Relaxed structures: BaSrAu2Si2

In BaSrAu2Si2, every Au atom was replaced by Cu, Zn or Pt. Each began in the structure of BaSrAu2Si2, and the atoms and the lattice relaxed within its symmetry.

BaSrAu2Si2 (P-6m2), relaxed in r2SCAN (VASP):
{"group": "P-6m2", "cell": {"a": 4.309, "c": 38.48}, "sites": [["Au", "1c", "1/3", "2/3", 0], ["Au", "1d", "1/3", "2/3", 0.5], ["Au", "2h", "1/3", "2/3", 0.1309], ["Au", "2h", "1/3", "2/3", 0.2621], ["Au", "2h", "1/3", "2/3", 0.381], ["Ba", "2g", 0, 0, 0.0655], ["Ba", "2g", 0, 0, 0.1964], ["Si", "1e", "2/3", "1/3", 0], ["Si", "1f", "2/3", "1/3", 0.5], ["Si", "2i", "2/3", "1/3", 0.1311], ["Si", "2i", "2/3", "1/3", 0.2616], ["Si", "2i", "2/3", "1/3", 0.3811], ["Sr", "2g", 0, 0, 0.3214], ["Sr", "2g", 0, 0, 0.4405]]}

BaSrAu2Si2 (P-6m2), relaxed in PBEsol (VASP):
{"group": "P-6m2", "cell": {"a": 4.278, "c": 37.879}, "sites": [["Au", "1c", "1/3", "2/3", 0], ["Au", "1d", "1/3", "2/3", 0.5], ["Au", "2h", "1/3", "2/3", 0.1305], ["Au", "2h", "1/3", "2/3", 0.2614], ["Au", "2h", "1/3", "2/3", 0.3806], ["Ba", "2g", 0, 0, 0.0653], ["Ba", "2g", 0, 0, 0.1958], ["Si", "1e", "2/3", "1/3", 0], ["Si", "1f", "2/3", "1/3", 0.5], ["Si", "2i", "2/3", "1/3", 0.1308], ["Si", "2i", "2/3", "1/3", 0.2608], ["Si", "2i", "2/3", "1/3", 0.3807], ["Sr", "2g", 0, 0, 0.3207], ["Sr", "2g", 0, 0, 0.4403]]}

BaSrCu2Si2 (P-6m2), relaxed in PBEsol (VASP):
{"group": "P-6m2", "cell": {"a": 4.094, "c": 38.083}, "sites": [["Ba", "2g", 0, 0, 0.0651], ["Ba", "2g", 0, 0, 0.195], ["Cu", "1c", "1/3", "2/3", 0], ["Cu", "1d", "1/3", "2/3", 0.5], ["Cu", "2h", "1/3", "2/3", 0.1301], ["Cu", "2h", "1/3", "2/3", 0.2603], ["Cu", "2h", "1/3", "2/3", 0.3801], ["Si", "1e", "2/3", "1/3", 0], ["Si", "1f", "2/3", "1/3", 0.5], ["Si", "2i", "2/3", "1/3", 0.1301], ["Si", "2i", "2/3", "1/3", 0.2598], ["Si", "2i", "2/3", "1/3", 0.38], ["Sr", "2g", 0, 0, 0.3201], ["Sr", "2g", 0, 0, 0.4401]]}

BaSrZn2Si2 (P-6m2), relaxed in PBEsol (VASP):
{"group": "P-6m2", "cell": {"a": 4.242, "c": 37.73}, "sites": [["Ba", "2g", 0, 0, 0.0646], ["Ba", "2g", 0, 0, 0.194], ["Si", "1e", "2/3", "1/3", 0], ["Si", "1f", "2/3", "1/3", 0.5], ["Si", "2i", "2/3", "1/3", 0.1289], ["Si", "2i", "2/3", "1/3", 0.2578], ["Si", "2i", "2/3", "1/3", 0.379], ["Sr", "2g", 0, 0, 0.3189], ["Sr", "2g", 0, 0, 0.4396], ["Zn", "1c", "1/3", "2/3", 0], ["Zn", "1d", "1/3", "2/3", 0.5], ["Zn", "2h", "1/3", "2/3", 0.1291], ["Zn", "2h", "1/3", "2/3", 0.2594], ["Zn", "2h", "1/3", "2/3", 0.3791]]}

BaSrPt2Si2 (P-6m2), relaxed in PBEsol (VASP):
{"group": "P-6m2", "cell": {"a": 4.128, "c": 38.675}, "sites": [["Ba", "2g", 0, 0, 0.0649], ["Ba", "2g", 0, 0, 0.1946], ["Pt", "1c", "1/3", "2/3", 0], ["Pt", "1d", "1/3", "2/3", 0.5], ["Pt", "2h", "1/3", "2/3", 0.1301], ["Pt", "2h", "1/3", "2/3", 0.2593], ["Pt", "2h", "1/3", "2/3", 0.3798], ["Si", "1e", "2/3", "1/3", 0], ["Si", "1f", "2/3", "1/3", 0.5], ["Si", "2i", "2/3", "1/3", 0.1297], ["Si", "2i", "2/3", "1/3", 0.26], ["Si", "2i", "2/3", "1/3", 0.3798], ["Sr", "2g", 0, 0, 0.3198], ["Sr", "2g", 0, 0, 0.4399]]}

BaSrCu2Si2 (P-6m2), held on the lattice of BaSrAu2Si2, relaxed in r2SCAN (VASP):
{"group": "P-6m2", "cell": {"a": 4.309, "c": 38.482}, "sites": [["Ba", "2g", 0, 0, 0.0658], ["Ba", "2g", 0, 0, 0.1968], ["Cu", "1c", "1/3", "2/3", 0], ["Cu", "1d", "1/3", "2/3", 0.5], ["Cu", "2h", "1/3", "2/3", 0.1315], ["Cu", "2h", "1/3", "2/3", 0.2625], ["Cu", "2h", "1/3", "2/3", 0.3816], ["Si", "1e", "2/3", "1/3", 0], ["Si", "1f", "2/3", "1/3", 0.5], ["Si", "2i", "2/3", "1/3", 0.1315], ["Si", "2i", "2/3", "1/3", 0.2624], ["Si", "2i", "2/3", "1/3", 0.3815], ["Sr", "2g", 0, 0, 0.3218], ["Sr", "2g", 0, 0, 0.4407]]}

BaSrCu2Si2 (P-6m2), held on the lattice of BaSrAu2Si2, relaxed in PBEsol (VASP):
{"group": "P-6m2", "cell": {"a": 4.278, "c": 37.88}, "sites": [["Ba", "2g", 0, 0, 0.0655], ["Ba", "2g", 0, 0, 0.196], ["Cu", "1c", "1/3", "2/3", 0], ["Cu", "1d", "1/3", "2/3", 0.5], ["Cu", "2h", "1/3", "2/3", 0.1308], ["Cu", "2h", "1/3", "2/3", 0.2615], ["Cu", "2h", "1/3", "2/3", 0.3809], ["Si", "1e", "2/3", "1/3", 0], ["Si", "1f", "2/3", "1/3", 0.5], ["Si", "2i", "2/3", "1/3", 0.1311], ["Si", "2i", "2/3", "1/3", 0.2614], ["Si", "2i", "2/3", "1/3", 0.381], ["Sr", "2g", 0, 0, 0.321], ["Sr", "2g", 0, 0, 0.4404]]}
